Relaxed point defects in Cd4Al6O13 (R-3)

Each is one defect in a periodic cell, named by the atoms that it adds and removes. Nearby atoms may have rearranged, and its site needn't be the most stable one. Unless it was free, the lattice is the bulk crystal's, which may come from another functional.

O in place of one Cd atom (Al24Cd15O53, charge -4), loosely relaxed in r2SCAN:
92
Lattice="7.1072 -4.1033 6.3368 -7.1072 -4.1033 6.3368 0 -8.2067 -6.3368" pbc="T T T"
O -0.053 -8.194 -4.02
Al -1.853 -10.701 -2.269
Al -1.224 -5.357 -2.34
Al 3.08 -8.567 -2.112
O -2.262 -6.798 -1.955
O -0.089 -10.76 -1.858
Cd -0.247 -8.201 -1.696
O 2.766 -10.252 -1.296
O 0.211 -5.632 -1.349
O -2.464 -9.431 -1.201
O 1.786 -7.897 -1.103
Al 2.002 -5.974 -0.892
Al 1.308 -11.129 -0.802
Al -3.155 -7.806 -0.769
Cd 6.975 -12.289 0.052
O -4.855 -10.955 0.405
O 4.818 -11.048 0.413
O 0.039 -2.698 0.443
O -0.346 -8.203 0.503
O 0.789 -10.783 0.834
Cd -1.361 -10.115 0.793
Al 5.664 -9.527 0.788
O 4.538 -8.211 0.842
O -2.835 -7.213 0.836
Cd -0.855 -6.075 0.765
O -2.302 -4.243 0.814
Al -1.716 -2.592 0.799
Al -4.049 -12.482 0.884
O -2.314 -12.194 0.892
O 1.834 -6.218 0.896
Cd 1.845 -8.459 0.993
O -4.788 -8.324 2.333
O 2.463 -12.302 2.395
Cd 4.686 -12.067 2.389
O 6.426 -9.632 2.359
Al -3.059 -7.985 2.41
Cd 0.949 -2.115 2.443
O -1.951 -1.958 2.42
O -4.499 -12.955 2.511
Al 1.339 -10.951 2.508
Cd -5.632 -10.437 2.516
Al 1.591 -5.602 2.498
O 2.248 -3.97 2.48
O -2.114 -9.43 2.691
O 2.362 -9.534 2.849
O -0.14 -5.431 2.822
O -0.067 -10.983 3.553
O 2.278 -6.796 3.617
O -2.521 -6.844 3.656
Al -1.963 -10.755 3.893
O 4.588 -3.622 3.949
O 1.938 -14.453 4.019
Cd -0.982 -14.258 3.974
O -3.952 -10.571 4.045
Al 3.061 -8.347 3.956
O 4.806 -8.083 4.041
Cd 5.663 -5.961 4.027
Al -1.475 -5.469 3.96
O -2.275 -12.522 4.066
O -6.405 -6.811 4.055
Cd -4.754 -4.369 4.074
O -2.544 -4.078 4.068
O 2.22 -12.13 5.537
Cd 0.711 -10.223 5.515
Al 3.841 -3.742 5.53
Al 1.668 -13.789 5.618
O -1.789 -10.165 5.557
O 2.592 -8.914 5.558
O -4.575 -8.322 5.634
Cd -2.286 -8.002 5.579
Cd 1.289 -6.487 5.629
O -0.768 -5.544 5.554
O 2.2 -4.436 5.629
Al -5.678 -6.972 5.656
O -0.072 -13.809 5.992
O 4.847 -5.39 6.046
O -4.806 -5.437 6.084
O -0.062 -8.161 6.16
Al -1.811 -10.763 7.189
Al 3.07 -8.559 7.207
Al -1.319 -5.431 7.198
O -0.092 -10.914 7.642
O 2.417 -6.95 7.64
O -2.397 -6.776 7.6
Cd 0.015 -8.276 8.246
O -2.347 -9.492 8.284
O 0.058 -5.637 8.302
O 2.181 -9.552 8.385
Al 1.267 -11.065 8.738
Al -3.134 -7.946 8.676
Al 1.808 -5.703 8.705
O 0.073 -8.219 10.453

O in place of one Cd atom (Al24Cd15O53, charge +1, atomic moments summing to 2.5 μB), loosely relaxed in r2SCAN:
92
Lattice="7.1072 -4.1033 6.3368 -7.1072 -4.1033 6.3368 0 -8.2067 -6.3368" pbc="T T T"
O -0.085 -7.987 -4.505
Al 3.043 -8.512 -2.35
Al -1.78 -10.719 -2.339
Al -1.275 -5.424 -2.344
O -0.062 -10.991 -1.952
O 2.422 -6.887 -1.961
O -2.364 -6.778 -1.966
O -0.051 -8.253 -1.757
O -2.425 -9.559 -1.19
O 2.363 -9.645 -1.195
O 0.049 -5.436 -1.191
Al 1.25 -10.971 -0.786
Al -3.01 -7.924 -0.803
Al 1.757 -5.751 -0.797
O 0.037 -8.185 -0.533
O 4.697 -11.01 0.407
O -4.8 -10.893 0.413
O 0.094 -2.62 0.43
Cd -1.565 -10.263 0.709
Cd 2.56 -8.541 0.702
Cd -0.995 -5.851 0.707
Al -4.112 -12.48 0.775
O 0.629 -10.57 0.831
Al 5.742 -9.633 0.753
O 4.708 -8.24 0.847
O -2.356 -7.593 0.822
O 1.729 -6.485 0.825
O -2.303 -4.113 0.832
Al -1.641 -2.506 0.776
O -2.387 -12.273 0.863
O 2.243 -4.092 2.346
Al 1.773 -13.826 2.373
O -4.629 -13.018 2.372
O 2.447 -12.216 2.352
Cd 4.711 -12.02 2.431
Al 1.357 -10.865 2.418
Cd -5.631 -10.392 2.443
O 6.445 -9.789 2.363
O -4.695 -8.325 2.353
Al -2.978 -8.067 2.413
Al -5.745 -6.931 2.378
Al 1.622 -5.714 2.415
Al 3.975 -3.872 2.372
O -1.804 -1.839 2.386
Cd 0.936 -2.252 2.47
O -2.055 -9.553 2.779
O 2.168 -9.311 2.78
O -0.128 -5.776 2.777
Cd -0.003 -8.22 3.543
O 0.102 -10.85 3.658
O -2.328 -6.994 3.653
O 2.239 -6.796 3.66
Cd -1.016 -14.266 3.906
O -2.326 -12.449 3.899
O 4.827 -8.102 3.893
Cd 5.745 -6.058 3.912
Cd -4.735 -4.301 3.906
O -2.509 -4.098 3.899
O 1.951 -14.419 3.994
Al -1.652 -10.847 3.958
Al 3.102 -8.321 3.956
O -6.354 -6.791 3.999
Al -1.452 -5.476 3.957
O 4.398 -3.418 3.992
O -1.929 -10.188 5.545
O 2.686 -8.891 5.546
O -0.751 -5.552 5.546
Al 1.717 -13.785 5.602
Al -5.679 -6.896 5.603
Al 3.962 -3.931 5.6
O 2.363 -12.164 5.667
Cd 1.037 -10.378 5.66
O -4.613 -8.276 5.674
Cd -2.398 -8.023 5.657
Cd 1.362 -6.239 5.661
O 2.239 -4.195 5.67
O 0.004 -8.213 5.755
O -0.05 -13.809 5.91
O -4.819 -5.357 5.91
O 4.879 -5.438 5.925
Al -1.737 -10.747 7.181
Al 3.084 -8.445 7.18
Al -1.333 -5.438 7.181
O -0.014 -10.845 7.616
O -2.282 -6.88 7.609
O 2.318 -6.899 7.613
Cd -0.001 -8.21 7.957
O 2.321 -9.587 8.287
O -2.35 -9.524 8.29
O 0.04 -5.534 8.284
O -0.002 -8.211 10.158
Cd 0.003 -8.207 12.357

O in place of one Cd atom (Al24Cd15O53, charge -3, atomic moments summing to 0.9 μB), loosely relaxed in r2SCAN:
92
Lattice="7.1072 -4.1033 6.3368 -7.1072 -4.1033 6.3368 0 -8.2067 -6.3368" pbc="T T T"
O -0.031 -8.194 -4.01
Al -1.848 -10.727 -2.278
Al -1.265 -5.351 -2.309
Al 3.102 -8.783 -2.16
O -0.088 -10.797 -1.867
O -2.248 -6.816 -1.928
Cd -0.152 -8.201 -1.758
O 1.996 -7.69 -1.304
O 0.167 -5.574 -1.301
O 2.657 -10.194 -1.157
O -2.448 -9.462 -1.208
Al 1.252 -11.199 -0.756
Al -3.13 -7.851 -0.77
Al 1.935 -5.789 -0.839
Cd 6.997 -12.313 0.05
O 4.812 -11.07 0.424
O -4.877 -10.932 0.434
O -0.11 -8.272 0.376
O 0.018 -2.639 0.418
Cd -1.346 -10.061 0.779
Al 5.641 -9.54 0.8
Cd 2.088 -8.479 0.843
O 4.508 -8.217 0.845
O -2.692 -7.376 0.845
Cd -0.817 -6.16 0.77
O -2.301 -4.267 0.806
Al -1.732 -2.612 0.793
Al -4.052 -12.459 0.882
O -2.322 -12.175 0.891
O 0.712 -10.911 0.873
O 1.847 -6.223 0.893
O -4.792 -8.304 2.302
O 2.485 -12.3 2.417
Cd 4.698 -12.073 2.417
O 6.371 -9.638 2.383
Al -3.062 -8.033 2.434
Al 3.958 -3.822 2.358
Cd 0.907 -2.163 2.43
O -1.934 -1.964 2.412
O -4.489 -13.033 2.49
Al 1.356 -10.949 2.508
Cd -5.726 -10.386 2.465
Al 1.587 -5.613 2.501
O 2.233 -3.976 2.489
O -2.165 -9.52 2.722
O 2.366 -9.521 2.805
O -0.151 -5.46 2.804
O -0.007 -10.997 3.618
O 2.272 -6.792 3.619
O -2.507 -6.889 3.659
Al -1.813 -10.791 3.915
Al 3.037 -8.345 3.941
O 1.899 -14.443 4.032
Cd -0.965 -14.261 3.986
O -4.112 -10.293 4.024
O 4.78 -8.074 4.034
O -6.4 -6.794 4.038
Cd 5.666 -5.987 4.015
Al -1.481 -5.491 3.951
Cd -4.766 -4.342 4.037
O -2.552 -4.1 4.042
O 4.515 -3.522 3.98
O -2.315 -12.491 4.057
Al 1.654 -13.774 5.634
O 2.243 -12.128 5.572
O -1.863 -10.174 5.563
Cd 0.762 -10.239 5.576
O 2.592 -8.905 5.551
Cd -2.274 -7.982 5.609
Al -5.696 -6.887 5.646
Cd 1.273 -6.51 5.622
O -0.774 -5.548 5.552
O 2.204 -4.462 5.627
Al 3.868 -3.848 5.58
O -4.58 -8.21 5.713
O -0.091 -13.78 6.007
O 4.828 -5.418 6.028
O -4.844 -5.36 6.062
O -0.066 -8.195 6.16
Al -1.835 -10.754 7.201
Al 3.066 -8.535 7.198
Al -1.323 -5.407 7.2
O -0.118 -10.932 7.645
O 2.419 -6.935 7.646
O -2.383 -6.772 7.616
Cd -0.019 -8.242 8.245
O -2.355 -9.48 8.31
O 0.049 -5.633 8.314
O 2.181 -9.551 8.357
Al 1.263 -11.048 8.722
Al 1.802 -5.688 8.711
O 0.028 -8.224 10.445

O in place of one Al atom (Al23Cd16O53, charge +1), loosely relaxed in r2SCAN:
92
Lattice="7.1072 -4.1033 6.3368 -7.1072 -4.1033 6.3368 0 -8.2067 -6.3368" pbc="T T T"
O 0.117 -8.296 -3.96
Al -1.919 -10.716 -2.3
Al -1.296 -5.272 -2.291
O 2.849 -9.588 -1.94
O -2.187 -6.776 -1.869
O -0.154 -10.822 -1.834
O 1.871 -6.987 -1.75
Cd 0.011 -8.27 -1.606
O -2.354 -9.38 -1.231
O -0.031 -5.199 -1.084
Al -3.103 -7.821 -0.763
Al 1.666 -5.571 -0.734
Cd -0.043 -0.075 0.048
O 4.791 -11.112 0.393
O 0.053 -2.561 0.443
O -4.951 -10.853 0.477
Al -4.032 -12.325 0.6
O -2.355 -12.048 0.611
Cd 2.352 -8.325 0.552
Cd -1.397 -9.986 0.731
O 0.094 -8.27 0.716
Al 5.657 -9.598 0.802
O 4.54 -8.257 0.78
Cd -0.897 -6.076 0.815
O -2.246 -4.287 0.814
Al -1.706 -2.63 0.788
O 0.53 -11.139 0.894
O -2.631 -7.468 0.89
O 1.839 -6.168 0.894
O -4.418 -13.155 2.249
O 2.576 -12.304 2.384
Al 1.499 -10.925 2.353
O 6.357 -9.712 2.408
O -4.78 -8.333 2.449
O 2.285 -3.957 2.422
O -1.962 -1.947 2.392
Cd 4.83 -12.039 2.476
Cd -5.718 -10.394 2.539
Al -3.062 -8.036 2.498
Al 1.618 -5.564 2.504
Cd 0.863 -2.271 2.527
O 2.44 -9.445 2.585
O -2.211 -9.573 2.766
O -0.106 -5.485 2.887
O -1.599 -12.536 3.046
Cd 0.024 -8.217 3.169
O -3.906 -12.792 3.522
O 0.223 -10.558 3.556
O 2.09 -6.903 3.576
Al -1.529 -10.894 3.738
O -2.213 -6.984 3.706
Al 3.074 -8.366 3.84
O 4.77 -7.985 3.889
Cd 5.698 -5.955 3.903
Cd -4.82 -4.371 3.869
Cd -0.93 -14.389 4.008
O -6.404 -6.729 3.991
O -2.573 -4.128 4.044
O 4.463 -3.546 4.003
O 2.024 -14.462 4.057
Al -1.403 -5.427 4.088
O -1.926 -10.41 5.374
O 2.657 -8.899 5.475
O 2.217 -4.335 5.528
Al 1.637 -13.748 5.618
O 2.273 -12.122 5.592
O -4.577 -8.152 5.594
Al -5.732 -6.833 5.599
Al 3.936 -4.026 5.613
Cd 0.92 -10.31 5.657
O -0.113 -8.179 5.716
Cd -2.366 -8.11 5.684
Cd 1.411 -6.513 5.711
O -0.499 -5.137 5.67
Al 0.605 -3.709 5.688
O -0.113 -13.733 5.965
O 4.833 -5.52 5.966
O -4.888 -5.288 5.962
Al -1.811 -10.786 7.081
Al 3.141 -8.577 7.14
O -0.11 -10.931 7.583
O 2.526 -6.977 7.62
O -2.268 -6.662 7.643
Al -1.294 -5.113 7.597
Cd -0.068 -8.144 7.987
O -2.301 -9.384 8.095
O 2.201 -9.612 8.232
O 0.236 -5.81 8.236
Al 1.257 -11.065 8.694
Al -3.099 -7.855 8.661
Al 1.943 -5.725 8.727
O 0.001 -8.218 10.323

O in place of one Al atom (Al23Cd16O53, charge -1), loosely relaxed in r2SCAN:
92
Lattice="7.1072 -4.1033 6.3368 -7.1072 -4.1033 6.3368 0 -8.2067 -6.3368" pbc="T T T"
O 0.126 -8.272 -4.055
Al -1.909 -10.792 -2.32
Al -1.217 -5.279 -2.287
O -2.058 -6.832 -1.893
O 1.915 -6.836 -1.837
Cd 0.144 -8.172 -1.651
O 1.692 -9.691 -1.196
O -2.244 -9.437 -1.224
O -0.019 -5.148 -1.008
Al 1.045 -11.252 -0.78
Al -3.032 -7.874 -0.821
Al 1.707 -5.548 -0.724
Cd 0.003 -0.096 0.038
O 4.848 -11.084 0.408
O -4.808 -10.862 0.429
Cd 2.327 -8.44 0.496
O 0.079 -2.564 0.505
Al -3.94 -12.376 0.649
O -2.24 -12.118 0.661
Cd -1.354 -10.009 0.781
Al 5.729 -9.576 0.81
O 4.576 -8.267 0.803
O -2.693 -7.439 0.824
Cd -0.934 -6.095 0.809
Al -1.668 -2.616 0.829
O 0.514 -11.179 0.888
O 1.966 -6.23 0.861
O -2.294 -4.246 0.863
O 0.002 -8.219 1.017
O -4.085 -13.235 2.256
O 2.56 -12.284 2.38
Al 1.4 -10.962 2.389
O 6.453 -9.655 2.408
O -4.817 -8.288 2.362
Al -3.098 -8.018 2.424
Al 1.664 -5.588 2.446
O 2.286 -3.955 2.388
O -2.051 -1.943 2.403
Cd 4.856 -12.056 2.452
Cd -5.617 -10.415 2.479
Cd 1.037 -2.112 2.648
O 2.31 -9.459 2.682
O -2.336 -9.582 2.761
O -0.067 -5.586 2.821
Cd 0.037 -8.157 3.231
O -3.578 -12.505 3.4
O -2.081 -12.496 3.415
O 0.069 -10.815 3.586
O -2.288 -6.937 3.583
O 2.243 -6.823 3.588
Al -1.689 -10.782 3.851
Al 3.079 -8.366 3.854
O 4.79 -8.044 3.901
Cd 5.692 -5.977 3.934
Cd -4.855 -4.392 3.9
O 2.012 -14.468 4.006
Cd -0.927 -14.385 3.979
O -6.4 -6.735 4.01
Al -1.401 -5.395 3.98
O -2.663 -4.165 4.006
O 4.435 -3.453 4.016
O -0.244 -3.098 4.327
O 2.34 -12.161 5.49
O -2.046 -10.265 5.469
O 2.705 -8.951 5.473
Al 1.692 -13.78 5.584
Cd 0.965 -10.37 5.601
O -0.017 -8.28 5.566
O -4.559 -8.118 5.613
Cd -2.319 -7.981 5.59
Al -5.732 -6.829 5.638
Cd 1.381 -6.366 5.6
O -0.688 -5.589 5.57
O 2.278 -4.289 5.579
Al 3.991 -3.985 5.623
O -0.054 -13.727 5.947
O 4.856 -5.508 5.986
O -4.854 -5.301 5.997
Al -1.867 -10.76 7.134
Al 3.09 -8.536 7.128
Al -1.222 -5.319 7.212
O -0.129 -10.894 7.552
O 2.351 -6.96 7.553
O -2.155 -6.835 7.6
Cd -0.034 -8.168 7.907
O 2.118 -9.561 8.21
O -2.31 -9.44 8.242
O 0.126 -5.664 8.327
Al 1.217 -11.039 8.69
Al -3.095 -7.872 8.691
Al 1.884 -5.686 8.698
O -0.004 -8.227 10.351

O in place of one Al atom (Al23Cd16O53, charge -3), loosely relaxed in r2SCAN:
92
Lattice="7.1072 -4.1033 6.3368 -7.1072 -4.1033 6.3368 0 -8.2067 -6.3368" pbc="T T T"
O 0.269 -8.249 -3.691
Al -1.844 -10.643 -2.388
Al 3.228 -8.763 -2.343
O 2.442 -7.108 -2.023
O -2.329 -6.722 -2.043
O -0.136 -10.875 -1.933
Cd 0.112 -8.24 -1.538
O -2.312 -9.34 -1.301
O 0.093 -5.702 -1.341
O 2.193 -9.634 -1.14
Al -3.137 -7.793 -0.911
Al 1.848 -5.849 -0.917
Al 1.203 -11.072 -0.801
O 0.018 -2.886 0.339
O 4.645 -10.985 0.365
O -4.664 -10.546 0.425
Al 5.606 -9.503 0.62
Cd -1.446 -9.88 0.744
O -0.012 -8.141 0.691
Cd -0.96 -6.014 0.69
Al -1.692 -2.626 0.679
Cd -4.44 -12.619 0.821
O 0.619 -10.869 0.826
Cd 2.321 -8.524 0.776
O -2.706 -7.43 0.754
O 1.93 -6.315 0.763
O -2.346 -4.253 0.825
O 4.511 -8.152 0.941
O -2.16 -11.999 1.183
O 6.323 -9.711 2.25
O 2.552 -12.296 2.317
Cd 5.056 -11.99 2.305
Cd -5.734 -10.365 2.334
O -4.843 -8.276 2.342
Cd 0.819 -2.223 2.348
O -1.853 -1.9 2.283
O -2.912 -11.576 2.421
Al 1.348 -11.029 2.411
Al -3.135 -7.912 2.394
Al 1.629 -5.676 2.364
O 2.148 -4.05 2.351
O -4.124 -13.933 2.595
O 2.149 -9.47 2.826
O -0.133 -5.67 2.805
O -2.034 -9.262 2.859
Cd -0.047 -8.192 3.142
O -0.036 -10.984 3.527
O 2.184 -6.873 3.545
O -2.501 -6.759 3.577
Cd 5.598 -5.818 3.829
Al -1.808 -10.957 3.852
Al 5.831 -9.431 3.899
Al 3.055 -8.381 3.93
O -6.703 -6.993 3.86
Al -1.509 -5.361 3.948
Cd -4.906 -4.32 3.874
O -2.593 -3.991 3.939
Cd -0.847 -14.478 4.006
O 1.916 -14.423 3.992
O 4.766 -8.053 3.966
O 4.436 -3.517 3.995
O -2.194 -12.687 4.487
O 2.244 -12.051 5.41
O -2.063 -10.158 5.436
O -4.683 -8.336 5.37
Al -5.863 -7.028 5.399
Cd 0.821 -10.316 5.487
O 2.582 -8.915 5.523
O -0.103 -8.096 5.451
Cd -2.498 -7.946 5.497
O -4.816 -5.661 5.539
O 2.233 -4.264 5.536
Al 1.642 -13.694 5.57
Cd 1.306 -6.283 5.571
O -0.807 -5.311 5.569
Al 3.972 -3.993 5.61
O -0.069 -13.664 5.941
O 4.731 -5.558 5.911
Al -1.964 -10.644 7.116
Al 3.029 -8.536 7.162
Al -1.261 -5.334 7.244
O -0.183 -10.779 7.458
O 2.318 -6.945 7.544
O -2.225 -6.788 7.469
Cd -0.195 -8.209 7.667
O 2.205 -9.645 8.239
O -2.485 -9.311 8.156
O 0.101 -5.517 8.295
Al 1.148 -11.028 8.62
Al -3.308 -7.569 8.693
Al 1.83 -5.675 8.675
O -0.001 -8.253 9.764

O in place of one Al atom (Al23Cd16O53, charge -2, atomic moments summing to 0.9 μB), loosely relaxed in r2SCAN:
92
Lattice="7.1072 -4.1033 6.3368 -7.1072 -4.1033 6.3368 0 -8.2067 -6.3368" pbc="T T T"
O 0.243 -8.25 -3.65
Al -1.849 -10.653 -2.381
Al 3.097 -8.759 -2.319
O 2.433 -7.091 -2.039
O -2.316 -6.719 -2.027
O -0.144 -10.876 -1.913
Cd 0.05 -8.21 -1.503
O -2.32 -9.341 -1.298
O 0.094 -5.711 -1.309
O 2.175 -9.632 -1.094
Al -3.147 -7.788 -0.91
Al 1.856 -5.844 -0.906
Al 1.191 -11.087 -0.783
O 0.012 -2.891 0.348
O 4.672 -11.006 0.386
O -4.686 -10.554 0.465
Cd -1.411 -9.846 0.722
Al 5.638 -9.546 0.677
O -2.703 -7.43 0.747
Cd -0.979 -5.987 0.706
Al -1.699 -2.622 0.68
Cd -4.483 -12.635 0.807
O 0.613 -10.874 0.845
Cd 2.321 -8.518 0.817
O 4.537 -8.179 0.791
O -0.002 -8.112 0.756
O 1.988 -6.318 0.763
O -2.36 -4.243 0.831
O -2.138 -12.022 1.074
O 2.552 -12.308 2.339
Cd 5.01 -12.011 2.341
O 6.343 -9.684 2.28
O -4.863 -8.282 2.335
O -1.87 -1.911 2.29
O -2.668 -11.72 2.388
Al 1.37 -11.017 2.421
Cd -5.75 -10.369 2.373
Al -3.166 -7.898 2.377
Al 1.647 -5.668 2.355
O 2.159 -4.036 2.356
Cd 0.786 -2.234 2.36
O -4.172 -13.883 2.595
O 2.212 -9.489 2.82
O -2.115 -9.295 2.816
O -0.116 -5.64 2.784
Cd -0.071 -8.153 3.145
O -0.012 -10.893 3.537
O 2.18 -6.88 3.533
O -2.45 -6.783 3.555
Al -1.767 -10.809 3.83
Cd 5.593 -5.842 3.827
Al 5.841 -9.414 3.926
Al 3.055 -8.383 3.935
O 4.76 -8.049 3.944
O -6.73 -7.044 3.867
Al -1.482 -5.361 3.934
Cd -4.888 -4.334 3.858
Cd -0.795 -14.551 3.998
O 1.888 -14.44 4.014
O -2.587 -4.007 3.963
O 4.438 -3.457 4.006
O -2.25 -12.58 4.269
O 2.237 -12.063 5.416
O -2.068 -10.129 5.433
O -4.682 -8.332 5.366
O -0.109 -8.099 5.437
Al -5.878 -7.037 5.401
Cd 0.847 -10.311 5.512
O 2.583 -8.905 5.53
Cd -2.516 -7.915 5.507
O -4.828 -5.669 5.523
O -0.758 -5.339 5.545
O 2.244 -4.259 5.545
Al 1.63 -13.7 5.591
Cd 1.347 -6.297 5.563
Al 3.982 -3.99 5.614
O -0.111 -13.642 5.898
O 4.727 -5.562 5.898
Al -1.965 -10.643 7.104
Al 3.021 -8.54 7.174
Al -1.219 -5.367 7.206
O -0.191 -10.78 7.459
O -2.233 -6.772 7.477
Cd -0.191 -8.239 7.645
O 2.283 -6.96 7.566
O 2.217 -9.674 8.243
O -2.483 -9.318 8.162
O 0.083 -5.491 8.333
Al 1.129 -11.036 8.631
Al -3.299 -7.571 8.697
Al 1.818 -5.681 8.695
O 0.01 -8.311 9.738

Cd in place of one O atom (Al24Cd17O51, charge +2), relaxed in r2SCAN:
92
Lattice="7.1072 -4.1033 6.3368 -7.1072 -4.1033 6.3368 0 -8.2067 -6.3368" pbc="T T T"
Cd 0.002 -8.21 -3.966
Al -1.806 -10.617 -2.358
Al 2.989 -8.568 -2.357
Al -1.183 -5.441 -2.358
O -0.065 -10.821 -2.003
O 2.299 -6.956 -2.005
O -2.231 -6.846 -2.004
O 2.151 -9.554 -1.143
O -2.243 -9.399 -1.143
O 0.09 -5.675 -1.144
Cd -0.001 -8.21 -1.04
Al 1.216 -11.067 -0.804
Al -3.084 -7.832 -0.804
Al 1.868 -5.727 -0.805
O 4.758 -11.049 0.42
O -4.837 -10.909 0.42
O 0.082 -2.666 0.42
Al -4.111 -12.503 0.772
O 0.555 -10.899 0.786
Al 5.775 -9.623 0.772
O -2.609 -7.343 0.785
O 2.055 -6.382 0.785
Al -1.662 -2.5 0.771
O -2.399 -12.239 0.867
Cd -1.515 -10.175 0.852
Cd 2.461 -8.537 0.853
O 4.69 -8.271 0.865
Cd -0.946 -5.915 0.852
O -2.29 -4.115 0.865
O 0.001 -8.206 1.141
O 2.261 -12.336 2.341
O -4.703 -8.103 2.344
O 2.446 -4.189 2.342
O -4.697 -13.089 2.354
Cd 4.297 -11.885 2.42
Al 1.245 -10.941 2.387
Cd -5.331 -10.092 2.42
O 6.574 -9.836 2.354
Al -2.987 -7.921 2.387
Al 1.744 -5.765 2.387
Cd 1.036 -2.653 2.421
O -1.877 -1.702 2.354
O -2.433 -9.571 2.786
O 2.399 -9.638 2.785
O 0.038 -5.417 2.785
Cd 0 -8.21 3.328
O -0.06 -10.755 3.561
O 2.235 -6.989 3.56
O -2.172 -6.884 3.56
Cd -1.016 -14.195 3.88
O -2.399 -12.437 3.912
Al -1.81 -10.79 3.932
Al 3.14 -8.487 3.931
O 4.861 -8.172 3.911
Cd 5.693 -6.095 3.88
Al -1.329 -5.351 3.931
Cd -4.675 -4.336 3.88
O -2.461 -4.017 3.91
O 2.033 -14.492 3.974
O -6.457 -6.827 3.976
O 4.426 -3.308 3.975
Al 1.702 -13.824 5.55
O 2.308 -12.194 5.524
O -2.07 -10.164 5.532
O 2.731 -9.027 5.532
O -4.604 -8.216 5.525
Al -5.712 -6.875 5.55
O -0.656 -5.434 5.532
O 2.297 -4.217 5.523
Al 4.012 -3.928 5.55
Cd 0.967 -10.372 5.554
O 0.001 -8.208 5.575
Cd -2.356 -7.964 5.554
Cd 1.39 -6.29 5.553
O -0.055 -13.859 5.881
O 4.918 -5.433 5.88
O -4.863 -5.336 5.881
Al -1.786 -10.757 7.14
Al 3.101 -8.483 7.139
Al -1.312 -5.386 7.139
O -0.042 -10.883 7.497
O 2.336 -6.91 7.497
O -2.293 -6.835 7.497
Cd 0.001 -8.209 7.828
O -2.211 -9.478 8.277
O 2.206 -9.49 8.278
O 0.007 -5.658 8.277
Al 1.259 -10.929 8.677
Al -2.983 -7.938 8.677
Al 1.727 -5.76 8.676
O 0.001 -8.208 10.045
Cd 0 -8.208 12.212

Cd in place of one O atom (Al24Cd17O51, charge +4), loosely relaxed in r2SCAN:
92
Lattice="7.1072 -4.1033 6.3368 -7.1072 -4.1033 6.3368 0 -8.2067 -6.3368" pbc="T T T"
O -1.693 -9.686 -3.982
O 2.125 -8.935 -3.981
O -0.433 -6.01 -3.982
Cd 0 -8.211 -3.863
Al -1.768 -10.519 -2.355
Al 2.884 -8.582 -2.355
Al -1.117 -5.529 -2.355
O -0.009 -10.6 -2.021
O -2.067 -7.009 -2.021
O 2.078 -7.018 -2.022
O 2.197 -9.543 -1.055
O -2.256 -9.447 -1.053
O 0.058 -5.637 -1.055
Al 1.217 -11.028 -0.786
Cd 0.001 -8.215 -0.791
Al -3.052 -7.855 -0.786
Al 1.833 -5.743 -0.787
O 4.896 -11.15 0.431
O -4.988 -10.977 0.431
O 0.097 -2.497 0.433
Al -4.208 -12.549 0.766
O 0.488 -10.868 0.772
Al 5.865 -9.685 0.765
O -2.56 -7.299 0.774
O 2.073 -6.449 0.771
Al -1.656 -2.396 0.766
O -2.505 -12.296 0.903
Cd -1.589 -10.26 0.905
Cd 2.569 -8.556 0.904
O 4.792 -8.338 0.899
Cd -0.98 -5.818 0.906
O -2.283 -4 0.899
O 0.001 -8.19 1.323
O 2.163 -12.339 2.322
O -4.66 -8.014 2.34
O 2.499 -4.27 2.326
Cd 4.115 -11.675 2.422
Al 1.164 -10.932 2.379
Cd -5.061 -10.038 2.421
Al -2.94 -7.856 2.382
Al 1.777 -5.839 2.378
Cd 0.943 -2.915 2.423
O 2.448 -9.725 2.793
O -2.538 -9.572 2.793
O 0.092 -5.324 2.793
Cd 0 -8.212 3.429
O -0.115 -10.752 3.579
O 2.261 -7.036 3.579
O -2.141 -6.838 3.58
Cd -1.072 -14.127 3.844
O -2.525 -12.407 3.827
O 4.896 -8.303 3.825
Cd 5.654 -6.188 3.846
Cd -4.587 -4.318 3.845
O -2.371 -3.924 3.825
Al -1.864 -10.788 3.934
Al 3.164 -8.535 3.934
Al -1.299 -5.304 3.934
O 2.089 -14.5 3.953
O -6.494 -6.846 3.956
O 4.415 -3.265 3.954
Al 1.711 -13.84 5.517
O 2.342 -12.219 5.527
O -2.152 -10.196 5.539
O 2.798 -9.081 5.538
O -4.646 -8.231 5.525
Cd -2.399 -7.986 5.549
Al -5.731 -6.872 5.519
Cd 1.393 -6.244 5.549
O -0.643 -5.348 5.539
O 2.3 -4.174 5.527
Al 4.02 -3.914 5.517
Cd 1.005 -10.398 5.551
O 0.001 -8.21 5.601
O -0.049 -13.875 5.813
O 4.929 -5.423 5.813
O -4.88 -5.331 5.814
Al -1.754 -10.79 7.127
Al 3.112 -8.441 7.127
Al -1.353 -5.399 7.128
O -0.01 -10.915 7.464
O -2.329 -6.85 7.464
O 2.35 -6.866 7.461
Cd 0 -8.21 7.796
O -2.181 -9.514 8.27
O 2.219 -9.448 8.268
O -0.033 -5.662 8.267
Al 1.264 -10.88 8.67
Al -2.945 -7.969 8.668
Al 1.686 -5.777 8.667
O 0.007 -8.189 9.943
Cd -0.004 -8.217 12.042
